Relaxed structures: F-43m CdS(110) on P4/nmm LaSF(101)

4 cells of CdS(110) on 3 of LaSF(101), with [1-10] along [10-1]; the film is strained by +3.3% and −3.2% in the plane and −0.6% along its normal. The learned potential PET-MAD placed the film on the substrate, for up to three pairs of terminations. DFT then relaxed up to 6 Å on each side of the interface, with the rest of the substrate held and the rest of the film rigid, and the same atoms of each slab alone.

The interface (44 Cd, 36 F, 36 La and 80 S atoms), relaxed in r2SCAN+rVV10:
196
Lattice="0 8.023 0 -12.1158 0 0 0 0 56" pbc="T T F"
S -10.09 1.739 6.682
S -6.052 1.739 6.682
S -2.013 1.739 6.682
F -10.102 5.128 7.141
F -6.063 5.128 7.141
F -2.025 5.128 7.141
La -12.112 3.432 7.813
La -8.074 3.432 7.813
La -4.035 3.432 7.813
La -10.098 7.359 8.159
La -6.06 7.359 8.159
La -2.021 7.359 8.159
F -8.081 6.023 8.724
F -4.043 6.023 8.724
F -0.004 6.023 8.724
S -8.078 0.999 9.464
S -4.039 0.999 9.464
S -0.001 0.999 9.464
S -10.095 3.841 10.069
S -6.057 3.841 10.069
S -2.018 3.841 10.069
F -10.096 6.922 10.637
F -6.057 6.922 10.637
F -2.019 6.922 10.637
La -8.078 5.497 11.415
La -4.039 5.497 11.415
La 0 5.497 11.415
La -10.096 1.307 11.589
La -6.058 1.307 11.589
La -2.019 1.307 11.589
F -8.077 7.914 12.386
F -4.039 7.914 12.386
F 0 7.914 12.386
S -8.077 2.993 12.916
S -4.039 2.993 12.916
S 0 2.993 12.916
S -10.097 5.829 13.601
S -6.058 5.829 13.601
S -2.019 5.829 13.601
F -10.097 0.908 14.131
F -6.058 0.908 14.131
F -2.019 0.908 14.131
La -8.077 7.556 14.932
La -4.039 7.556 14.932
La 0 7.556 14.932
La -10.097 3.299 15.074
La -6.058 3.299 15.074
La -2.019 3.299 15.074
F -8.077 1.924 15.875
F -4.039 1.924 15.875
F 0 1.924 15.875
S -8.077 5.026 16.405
S -4.039 5.026 16.405
S 0 5.026 16.405
S -10.097 7.862 17.09
S -6.058 7.862 17.09
S -2.019 7.862 17.09
F -10.097 2.941 17.62
F -6.058 2.941 17.62
F -2.019 2.941 17.62
La -8.077 1.566 18.421
La -4.039 1.566 18.421
La 0 1.566 18.421
La -10.097 5.332 18.564
La -6.058 5.332 18.564
La -2.019 5.332 18.564
F -8.077 3.957 19.365
F -4.039 3.957 19.365
F 0 3.957 19.365
S -8.077 7.059 19.895
S -4.039 7.059 19.895
S 0 7.059 19.895
S -10.097 1.872 20.58
S -6.058 1.872 20.58
S -2.019 1.872 20.58
F -10.097 4.974 21.11
F -6.058 4.974 21.11
F -2.019 4.974 21.11
La -12.108 3.583 21.935
La -8.084 3.605 21.893
La -4.034 3.571 21.915
La -6.064 7.347 22.045
La -2.009 7.394 22.044
La -10.104 7.383 22.08
F -8.118 6.002 22.842
F -3.984 5.987 22.86
F -0.014 6.019 22.9
S -8.121 1.054 23.339
S -3.964 0.984 23.467
S -0.01 1.023 23.509
S -6.061 3.916 23.93
S -10.116 3.928 24.074
S -1.976 3.982 24.09
F -6.092 6.864 24.576
F -10.088 6.938 24.789
F -2.056 7.003 25.147
La -4.069 5.625 25.342
La -8.096 5.561 25.365
La -12.102 5.713 25.412
La -6.143 1.336 25.466
La -9.961 1.443 25.743
La -1.928 1.516 25.746
F -7.986 7.863 26.225
S -4.21 3.076 26.46
F -4.678 7.615 26.634
F -11.914 7.857 26.581
S -7.869 3.144 26.67
S -12.087 3.247 26.815
S -2.717 5.522 28.42
S -9.324 5.574 28.371
S -9.405 1.322 28.757
S -2.537 1.356 28.759
Cd -4.068 3.389 28.922
Cd -10.651 3.479 28.868
Cd -4.108 7.503 28.987
Cd -10.756 7.387 29.219
Cd -7.66 5.457 30.317
Cd -7.599 1.478 30.477
S -6.028 3.483 30.516
S -6.062 7.458 30.53
Cd -1.664 5.386 30.698
S -12.106 3.528 30.913
Cd -1.401 1.476 30.96
S -0.141 7.35 31.115
S -8.923 5.457 32.612
S -8.989 1.464 32.683
Cd -4.693 3.461 32.693
Cd -4.667 7.457 32.694
S -3.138 1.459 32.803
Cd -10.504 3.492 32.844
S -3.129 5.447 32.763
Cd -10.457 7.444 32.888
Cd -7.616 1.452 34.797
Cd -1.559 1.452 34.797
S -6.069 3.458 34.796
S -0.011 3.458 34.796
Cd -7.616 5.463 34.797
Cd -1.559 5.463 34.797
S -6.069 7.47 34.796
S -0.011 7.47 34.796
S -9.098 1.452 36.856
S -3.04 1.452 36.856
Cd -10.645 3.457 36.857
Cd -4.588 3.457 36.857
S -9.098 5.464 36.856
S -3.04 5.464 36.856
Cd -10.645 7.469 36.857
Cd -4.588 7.469 36.857
Cd -7.616 1.452 38.916
Cd -1.559 1.452 38.916
S -6.069 3.458 38.915
S -0.011 3.458 38.915
Cd -7.616 5.463 38.916
Cd -1.559 5.463 38.916
S -6.069 7.47 38.915
S -0.011 7.47 38.915
S -9.098 1.452 40.975
S -3.04 1.452 40.975
Cd -10.645 3.457 40.976
Cd -4.588 3.457 40.976
S -9.098 5.464 40.975
S -3.04 5.464 40.975
Cd -10.645 7.469 40.976
Cd -4.588 7.469 40.976
Cd -7.616 1.452 43.036
Cd -1.559 1.452 43.036
S -6.069 3.458 43.035
S -0.011 3.458 43.035
Cd -7.616 5.463 43.036
Cd -1.559 5.463 43.036
S -6.069 7.47 43.035
S -0.011 7.47 43.035
Cd -10.595 3.472 45.026
Cd -4.538 3.472 45.026
Cd -10.595 7.484 45.026
Cd -4.538 7.484 45.026
S -9.052 1.468 45.126
S -2.994 1.468 45.126
S -9.052 5.479 45.126
S -2.994 5.479 45.126
S -12.11 3.487 47.075
S -6.052 3.487 47.075
S -12.11 7.499 47.075
S -6.052 7.499 47.075
Cd -7.589 1.481 47.267
Cd -1.531 1.481 47.267
Cd -7.589 5.493 47.267
Cd -1.531 5.493 47.267
Cd -10.207 3.491 48.654
Cd -4.149 3.491 48.654
Cd -10.207 7.502 48.654
Cd -4.149 7.502 48.654
S -8.98 1.484 49.34
S -2.923 1.484 49.34
S -8.98 5.496 49.34
S -2.923 5.496 49.34

The strained slab of F-43m CdS(110) alone (44 Cd and 44 S atoms), relaxed in r2SCAN+rVV10:
88
Lattice="0 8.023 0 -12.1158 0 0 0 0 34.56" pbc="T T F"
S -8.99 1.473 6.856
S -2.932 1.473 6.856
S -8.99 5.485 6.856
S -2.932 5.484 6.856
Cd -10.217 3.48 7.542
Cd -4.159 3.48 7.542
Cd -10.217 7.491 7.542
Cd -4.159 7.491 7.542
Cd -7.598 1.47 8.929
Cd -1.54 1.47 8.929
Cd -7.598 5.482 8.929
Cd -1.54 5.482 8.929
S -6.061 3.476 9.121
S -0.003 3.476 9.121
S -6.061 7.488 9.121
S -0.003 7.488 9.121
S -9.061 1.456 11.071
S -3.004 1.456 11.071
S -9.061 5.468 11.071
S -3.004 5.468 11.071
Cd -10.605 3.461 11.168
Cd -4.547 3.461 11.168
Cd -10.605 7.473 11.168
Cd -4.547 7.473 11.168
Cd -7.626 1.44 13.161
Cd -1.568 1.44 13.161
S -6.078 3.447 13.16
S -0.021 3.447 13.16
Cd -7.626 5.452 13.161
Cd -1.568 5.452 13.161
S -6.078 7.458 13.16
S -0.021 7.458 13.16
S -9.107 1.441 15.22
S -3.049 1.441 15.22
Cd -10.655 3.446 15.221
Cd -4.597 3.446 15.221
S -9.107 5.453 15.22
S -3.049 5.453 15.22
Cd -10.655 7.458 15.221
Cd -4.597 7.458 15.221
Cd -7.626 1.44 17.28
Cd -1.568 1.44 17.28
S -6.078 3.447 17.279
S -0.021 3.447 17.279
Cd -7.626 5.452 17.28
Cd -1.568 5.452 17.28
S -6.078 7.458 17.279
S -0.021 7.458 17.279
S -9.107 1.441 19.339
S -3.049 1.441 19.339
Cd -10.655 3.446 19.34
Cd -4.597 3.446 19.34
S -9.107 5.453 19.339
S -3.049 5.453 19.339
Cd -10.655 7.458 19.34
Cd -4.597 7.458 19.34
Cd -7.626 1.44 21.4
Cd -1.568 1.44 21.4
S -6.078 3.447 21.399
S -0.021 3.447 21.399
Cd -7.626 5.452 21.4
Cd -1.568 5.452 21.4
S -6.078 7.458 21.399
S -0.021 7.458 21.399
Cd -10.605 3.461 23.39
Cd -4.547 3.461 23.39
Cd -10.605 7.473 23.39
Cd -4.547 7.473 23.39
S -9.062 1.456 23.49
S -3.004 1.456 23.49
S -9.062 5.468 23.49
S -3.004 5.468 23.49
S -6.061 3.476 25.438
S -0.003 3.476 25.438
S -6.061 7.488 25.438
S -0.003 7.488 25.438
Cd -7.598 1.47 25.631
Cd -1.54 1.47 25.631
Cd -7.598 5.482 25.631
Cd -1.54 5.482 25.631
Cd -10.217 3.48 27.018
Cd -4.159 3.48 27.018
Cd -10.217 7.491 27.018
Cd -4.159 7.491 27.018
S -8.99 1.473 27.704
S -2.932 1.473 27.704
S -8.99 5.485 27.704
S -2.932 5.485 27.704
